Relaxed structures: R3c BiFeO3(11-20) on F-43m SiGe(110)

1 cell of BiFeO3(11-20) on 2 of SiGe(110), with [1-10-1] along [001]; the film is strained by −0.5% and −1.2% in the plane and +0.6% along its normal. The learned potential PET-MAD placed the film on the substrate, for up to three pairs of terminations. DFT then relaxed up to 6 Å on each side of the interface, with the rest of the substrate held and the rest of the film rigid, and the same atoms of each slab alone.

The interface (14 Bi, 14 Fe, 24 Ge, 4 H, 42 O and 24 Si atoms), relaxed in r2SCAN+rVV10:
122
Lattice="0 5.5305 0 -7.8213 0 0 0 0 57.6" pbc="T T F"
H -7.807 0.519 7.184
H -3.897 0.519 7.184
H -5.859 3.64 7.154
H -1.949 3.64 7.154
Si -7.814 1.399 8.391
Si -3.903 1.399 8.391
Ge -5.858 2.748 8.406
Ge -1.948 2.748 8.406
Ge -7.814 0.002 10.326
Ge -3.903 0.002 10.326
Si -5.86 4.153 10.325
Si -1.95 4.153 10.325
Si -7.819 1.384 12.279
Si -3.908 1.384 12.279
Ge -5.862 2.767 12.281
Ge -1.952 2.767 12.281
Ge -3.911 0 14.235
Ge 0 0 14.235
Si -5.866 4.148 14.235
Si -1.955 4.148 14.235
Si -3.911 1.383 16.19
Si 0 1.383 16.19
Ge -5.866 2.765 16.19
Ge -1.955 2.765 16.19
Ge -3.911 0 18.145
Ge 0 0 18.145
Si -5.866 4.148 18.145
Si -1.955 4.148 18.145
Si -3.911 1.383 20.101
Si 0 1.383 20.101
Ge -5.866 2.765 20.101
Ge -1.955 2.765 20.101
Ge -3.911 0 22.056
Ge 0 0 22.056
Si -5.866 4.148 22.056
Si -1.955 4.148 22.056
Si -3.911 1.383 24.011
Si 0 1.383 24.011
Ge -5.866 2.765 24.011
Ge -1.955 2.765 24.011
Si -5.866 4.145 25.971
Si -1.958 4.147 25.966
Ge -3.914 5.529 25.969
Ge 0 5.525 25.962
Si -3.914 1.367 27.935
Si 0.001 1.373 27.916
Ge -1.959 2.748 27.906
Ge -5.866 2.755 27.922
Ge -3.909 0.008 29.903
Si -5.856 4.121 29.886
Si -1.963 4.124 29.853
Ge -0.001 5.526 29.864
O -1.962 3.199 31.236
O -5.849 3.204 31.276
Bi -0.008 1.425 32.305
Bi -3.892 1.405 32.407
Fe -5.882 4.374 32.823
Fe -1.95 4.369 32.77
O -7.803 4.712 32.832
O -3.921 4.688 32.959
O -1.917 0.711 33.443
O -5.88 0.773 33.402
O -1.827 3.245 34.211
O -5.92 3.372 34.409
O -3.88 1.751 35.102
Fe -5.826 1.481 35.287
Fe -1.992 1.522 35.312
Bi -0.114 3.964 35.429
Bi -3.992 3.961 35.485
O -7.775 1.763 35.582
O -5.484 0.106 36.6
O -2.043 3.099 36.676
O -5.469 2.853 36.913
O -2.031 0.445 37.007
O -7.765 4.517 37.78
Bi -0.216 1.231 38.149
Fe -1.976 4.262 38.142
Bi -4.126 1.23 38.154
Fe -5.888 4.263 38.159
O -3.854 4.519 38.52
O -5.943 0.445 39.294
O -1.558 2.918 39.445
O -1.558 0.154 39.651
O -5.942 3.21 39.802
O -3.855 1.752 40.575
Fe -5.887 1.497 40.938
Bi -4.127 3.996 40.944
Bi -0.215 3.995 40.949
Fe -1.977 1.497 40.955
O -7.765 1.753 41.316
O -2.032 3.21 42.089
O -5.468 0.152 42.241
O -5.469 2.919 42.446
O -2.031 0.445 42.598
O -7.765 4.517 43.371
Bi -4.126 1.23 43.745
Bi -0.216 1.231 43.739
Fe -1.976 4.262 43.733
Fe -5.888 4.263 43.75
O -3.854 4.519 44.111
O -5.943 0.445 44.884
O -1.558 2.918 45.036
O -1.547 0.141 45.243
O -5.975 3.199 45.361
O -3.81 1.707 46.054
Bi -3.991 3.936 46.374
Fe -5.881 1.454 46.549
Bi -0.169 3.968 46.513
Fe -1.96 1.414 46.616
O -7.779 1.77 46.958
O -2.132 3.174 47.624
O -5.186 2.822 47.854
O -5.512 0.203 47.981
O -2.277 0.378 48.249
O -7.606 4.008 48.865
Fe -5.771 4.019 49.191
Fe -2.36 4.276 49.194
Bi -4.244 1.312 49.405
Bi -0.23 1.999 49.597
O -4.14 4.637 49.887
O -6.043 2.442 50.333
O -1.766 3.156 50.475

The strained slab of R3c BiFeO3(11-20) alone (14 Bi, 14 Fe and 42 O atoms), relaxed in r2SCAN+rVV10:
70
Lattice="0 5.5305 0 -7.8213 0 0 0 0 33.6" pbc="T T F"
O -5.735 2.859 7.348
O -2.082 2.445 7.373
O -0.107 4.632 7.838
Bi -4.051 1.886 8.208
Bi -0.243 1.315 8.315
Fe -1.842 4.049 8.444
Fe -6.13 4.242 8.49
O -3.776 3.994 8.799
O -6.134 0.41 9.482
O -1.602 0.202 9.696
O -1.264 2.856 9.821
O -6.098 3.231 10.141
O -3.852 1.791 10.686
Fe -5.877 1.425 11.107
Fe -1.957 1.454 11.172
Bi -4.075 3.974 11.212
Bi -0.108 3.974 11.313
O -7.745 1.751 11.697
O -2.121 3.209 12.339
O -5.429 0.134 12.478
O -5.399 2.883 12.699
O -2.024 0.434 12.857
O -7.758 4.507 13.63
Bi -4.119 1.22 14.004
Bi -0.209 1.221 13.999
Fe -5.881 4.253 14.009
Fe -1.969 4.252 13.993
O -3.847 4.509 14.37
O -5.936 0.435 15.144
O -1.551 2.908 15.296
O -1.551 0.143 15.501
O -5.935 3.2 15.653
O -3.848 1.742 16.425
Fe -5.88 1.487 16.788
Fe -1.97 1.487 16.805
Bi -4.12 3.986 16.794
Bi -0.209 3.985 16.799
O -7.758 1.743 17.166
O -2.025 3.2 17.939
O -5.462 0.142 18.091
O -5.462 2.909 18.296
O -2.024 0.434 18.448
O -7.758 4.507 19.221
Bi -4.119 1.22 19.595
Bi -0.209 1.221 19.59
Fe -5.881 4.253 19.6
Fe -1.969 4.252 19.583
O -3.847 4.509 19.961
O -5.936 0.435 20.735
O -1.551 2.908 20.887
O -1.54 0.131 21.093
O -5.968 3.189 21.211
O -3.803 1.697 21.904
Bi -3.984 3.926 22.225
Fe -5.874 1.443 22.399
Bi -0.162 3.958 22.363
Fe -1.954 1.404 22.466
O -7.772 1.76 22.808
O -2.125 3.163 23.474
O -5.179 2.811 23.704
O -5.505 0.193 23.831
O -2.271 0.368 24.099
O -7.599 3.998 24.715
Fe -5.764 4.009 25.041
Fe -2.353 4.266 25.044
Bi -4.237 1.302 25.255
Bi -0.223 1.989 25.447
O -4.133 4.627 25.737
O -6.036 2.432 26.183
O -1.76 3.146 26.325

The strained slab of R3c BiFeO3(11-20) alone (14 Bi, 14 Fe and 42 O atoms), relaxed in r2SCAN+rVV10:
70
Lattice="0 5.5305 0 -7.8213 0 0 0 0 33.6" pbc="T T F"
O -5.248 3.332 7.046
O -1.989 2.725 7.416
O -7.73 4.281 7.998
Bi -3.936 2.145 8.123
Bi -0.14 1.947 8.332
Fe -5.921 4.294 8.492
Fe -1.731 4.347 8.619
O -3.637 4.145 8.966
O -1.317 0.392 9.634
O -6.087 2.726 9.619
O -1.225 3.04 9.981
O -5.839 5.473 10.036
O -3.713 1.435 10.822
Fe -5.729 1.697 11.164
Fe -1.843 1.659 11.216
Bi -3.981 4.735 11.216
Bi -7.768 4.732 11.316
O -7.617 1.392 11.669
O -1.909 5.442 12.317
O -5.309 3.038 12.5
O -5.354 0.28 12.723
O -1.9 2.696 12.857
O -7.634 4.154 13.629
Bi -3.994 1.911 14.003
Bi -0.084 1.91 13.998
Fe -5.756 4.408 14.009
Fe -1.845 4.409 13.992
O -3.722 4.152 14.37
O -5.811 2.696 15.143
O -1.426 0.223 15.295
O -1.427 2.987 15.5
O -5.81 5.461 15.652
O -3.723 1.389 16.425
Fe -5.755 1.643 16.787
Fe -1.845 1.643 16.804
Bi -3.995 4.675 16.794
Bi -0.084 4.676 16.799
O -7.633 1.387 17.165
O -1.9 5.461 17.938
O -5.337 2.988 18.09
O -5.337 0.222 18.296
O -1.9 2.696 18.447
O -7.634 4.154 19.22
Bi -3.994 1.911 19.594
Bi -0.084 1.91 19.589
Fe -5.756 4.408 19.6
Fe -1.845 4.409 19.583
O -3.722 4.152 19.96
O -5.811 2.696 20.734
O -1.426 0.223 20.886
O -1.436 3.004 21.062
O -5.79 5.452 21.23
O -3.679 1.367 21.936
Bi -3.852 4.705 22.256
Bi -0.024 4.699 22.336
Fe -5.741 1.62 22.361
Fe -1.799 1.663 22.4
O -7.625 1.387 22.719
O -5.135 2.963 23.574
O -1.901 5.454 23.552
O -5.247 0.336 23.888
O -2.095 2.666 23.976
O -7.503 4.158 24.584
Fe -5.655 4.308 24.891
Fe -2.044 4.303 25.009
Bi -4.05 1.961 25.244
Bi -0.061 2.206 25.483
O -3.841 4.217 25.516
O -5.899 2.798 26.147
O -1.347 3.492 26.5

The interface (14 Bi, 14 Fe, 24 Ge, 4 H, 42 O and 24 Si atoms), relaxed in r2SCAN+rVV10:
122
Lattice="0 5.5305 0 -7.8213 0 0 0 0 57.6" pbc="T T F"
H -5.859 3.64 7.13
H -1.949 3.64 7.13
H -7.807 0.519 7.16
H -3.897 0.519 7.16
Si -7.814 1.399 8.367
Si -3.903 1.399 8.367
Ge -5.858 2.748 8.382
Ge -1.948 2.748 8.382
Ge -7.814 0.002 10.302
Ge -3.903 0.002 10.302
Si -5.86 4.153 10.301
Si -1.95 4.153 10.301
Si -7.819 1.384 12.255
Si -3.908 1.384 12.255
Ge -5.862 2.767 12.257
Ge -1.952 2.767 12.257
Ge -3.911 0 14.21
Ge 0 0 14.21
Si -5.866 4.148 14.21
Si -1.955 4.148 14.21
Si -3.911 1.383 16.166
Si 0 1.383 16.166
Ge -5.866 2.765 16.166
Ge -1.955 2.765 16.166
Ge -3.911 0 18.121
Ge 0 0 18.121
Si -5.866 4.148 18.121
Si -1.955 4.148 18.121
Si -3.911 1.383 20.076
Si 0 1.383 20.076
Ge -5.866 2.765 20.076
Ge -1.955 2.765 20.076
Ge -3.911 0 22.032
Ge 0 0 22.032
Si -5.866 4.148 22.032
Si -1.955 4.148 22.032
Si -3.911 1.383 23.987
Si 0 1.383 23.987
Ge -5.866 2.765 23.987
Ge -1.955 2.765 23.987
Si -5.878 4.203 25.881
Ge -3.877 5.514 25.919
Ge -0.054 0.01 25.956
Si -1.962 4.093 26.028
Ge -5.845 2.728 27.718
Si -3.905 1.354 27.86
Si -0.018 1.439 27.893
Ge -2.007 2.814 28.132
Si -5.913 3.979 29.692
Ge -0.066 5.392 29.698
Ge -4.11 0.051 29.854
Si -2.113 4.104 30.321
O -3.264 3.207 31.323
O -7.475 0.689 31.383
Bi -5.444 1.876 31.515
O -0.988 3.789 31.608
Bi -1.526 1.873 32.685
Fe -7.385 4.596 32.696
Fe -3.775 4.32 32.841
O -5.573 4.539 33.008
O -3.046 0.208 33.865
O -0.086 2.995 33.897
O -0.08 0.207 34.117
O -3.107 3.027 34.072
O -5.522 1.415 35.095
Fe -7.485 1.781 35.344
Fe -3.637 1.709 35.371
Bi -1.73 4.766 35.424
Bi -5.681 4.802 35.519
O -1.632 1.433 35.863
O -3.788 5.446 36.532
O -7.107 3.03 36.746
O -7.157 0.238 36.861
O -3.717 2.707 37.068
O -1.63 4.165 37.841
Bi -5.812 1.922 38.215
Bi -1.901 1.921 38.21
Fe -7.574 4.419 38.22
Fe -3.662 4.42 38.203
O -5.54 4.163 38.581
O -7.628 2.707 39.355
O -3.243 0.234 39.507
O -3.244 2.998 39.712
O -7.628 5.472 39.864
O -5.54 1.4 40.636
Fe -7.573 1.654 40.999
Fe -3.663 1.654 41.016
Bi -5.812 4.686 41.005
Bi -1.901 4.687 41.01
O -1.629 1.398 41.377
O -3.717 5.472 42.15
O -7.154 2.999 42.302
O -7.155 0.233 42.507
O -3.717 2.707 42.659
O -1.63 4.165 43.432
Bi -5.812 1.922 43.806
Bi -1.901 1.921 43.8
Fe -7.574 4.419 43.811
Fe -3.662 4.42 43.794
O -5.54 4.163 44.172
O -7.628 2.707 44.945
O -3.243 0.234 45.097
O -3.238 3.017 45.263
O -7.663 5.444 45.462
O -5.587 1.421 46.196
Bi -1.957 4.695 46.545
Fe -7.528 1.665 46.607
Fe -3.718 1.68 46.575
Bi -5.813 4.676 46.59
O -1.578 1.397 46.953
O -3.751 0.007 47.621
O -7.125 3.1 47.843
O -3.668 2.772 48.093
O -7.086 0.274 48.177
Bi -1.901 2.104 49.225
Fe -7.693 4.431 49.23
O -1.792 4.431 49.242
Fe -3.587 5.068 49.446
Bi -5.659 2.271 49.649
O -5.07 4.236 49.999
O -3.43 1.13 50.358
O -7.468 3.172 50.5

The strained slab of R3c BiFeO3(11-20) alone (14 Bi, 14 Fe and 42 O atoms), relaxed in r2SCAN+rVV10:
70
Lattice="0 5.5305 0 -7.8213 0 0 0 0 32" pbc="T T F"
O -3.642 2.972 6.517
O -7.408 1.036 6.685
O -1.448 4.316 7.184
Bi -1.794 2.202 7.414
Fe -7.543 4.941 7.592
Bi -5.788 2.091 7.685
Fe -3.652 4.442 7.656
O -5.62 4.472 7.734
O -3.141 0.378 8.83
O -7.578 2.903 8.778
O -3.195 3.185 9.133
O -7.692 0.082 9.378
O -5.513 1.512 9.938
Fe -7.597 1.822 10.371
Fe -3.619 1.767 10.38
Bi -5.831 4.808 10.445
Bi -1.899 4.805 10.365
O -1.638 1.528 10.827
O -3.787 0.002 11.519
O -7.084 3.137 11.7
O -7.068 0.369 11.922
O -3.719 2.775 12.06
O -1.631 4.233 12.832
Bi -5.814 1.989 13.206
Bi -1.903 1.988 13.201
Fe -7.575 4.487 13.212
Fe -3.664 4.487 13.195
O -5.541 4.231 13.573
O -7.63 2.774 14.346
O -3.245 0.302 14.498
O -3.246 3.066 14.703
O -7.63 0.009 14.855
O -5.542 1.467 15.628
Fe -7.574 1.722 15.991
Fe -3.665 1.722 16.007
Bi -5.814 4.754 15.997
Bi -1.903 4.755 16.002
O -1.631 1.466 16.368
O -3.719 0.009 17.142
O -7.156 3.067 17.294
O -7.157 0.3 17.499
O -3.719 2.775 17.651
O -1.631 4.233 18.423
Bi -5.814 1.989 18.797
Bi -1.903 1.988 18.792
Fe -7.575 4.487 18.803
Fe -3.664 4.487 18.786
O -5.541 4.231 19.164
O -7.63 2.774 19.937
O -3.245 0.302 20.089
O -3.24 3.085 20.255
O -7.665 5.512 20.454
O -5.589 1.489 21.187
Bi -1.959 4.763 21.537
Fe -7.529 1.732 21.599
Fe -3.72 1.748 21.566
Bi -5.815 4.743 21.581
O -1.58 1.465 21.944
O -3.753 0.074 22.613
O -7.127 3.168 22.834
O -3.67 2.839 23.085
O -7.088 0.342 23.169
Bi -1.903 2.172 24.217
Fe -7.695 4.499 24.221
O -1.793 4.499 24.234
Fe -3.589 5.135 24.437
Bi -5.661 2.339 24.641
O -5.072 4.303 24.99
O -3.432 1.198 25.349
O -7.47 3.24 25.491
